Relaxed structures from a DFT study of gaseous TiFCl3; name: trichlorofluorotitanium

They can include metastable forms and fragments. An ion may have rearranged or come apart. Learned potentials proposed many of the starting structures.

The cation of TiFCl3 (3 Cl, 1 F and 1 Ti atoms, charge +1, doublet), relaxed in ωB97X-D3(BJ):
5
pbc="F F F"
Ti 0.051 -0.121 -0.292
F 1.372 -0.723 -1.178
Cl 0.433 1.708 0.941
Cl -0.081 -0.736 1.857
Cl -1.775 -0.128 -1.328

The anion of TiFCl3 (3 Cl, 1 F and 1 Ti atoms, charge -1, doublet), relaxed in ωB97X-D3(BJ):
5
pbc="F F F"
Ti 0.109 -0.078 -0.011
F 1.371 -1.042 -0.869
Cl 0.786 2.109 0.224
Cl -0.541 -0.809 2.067
Cl -1.724 -0.181 -1.411
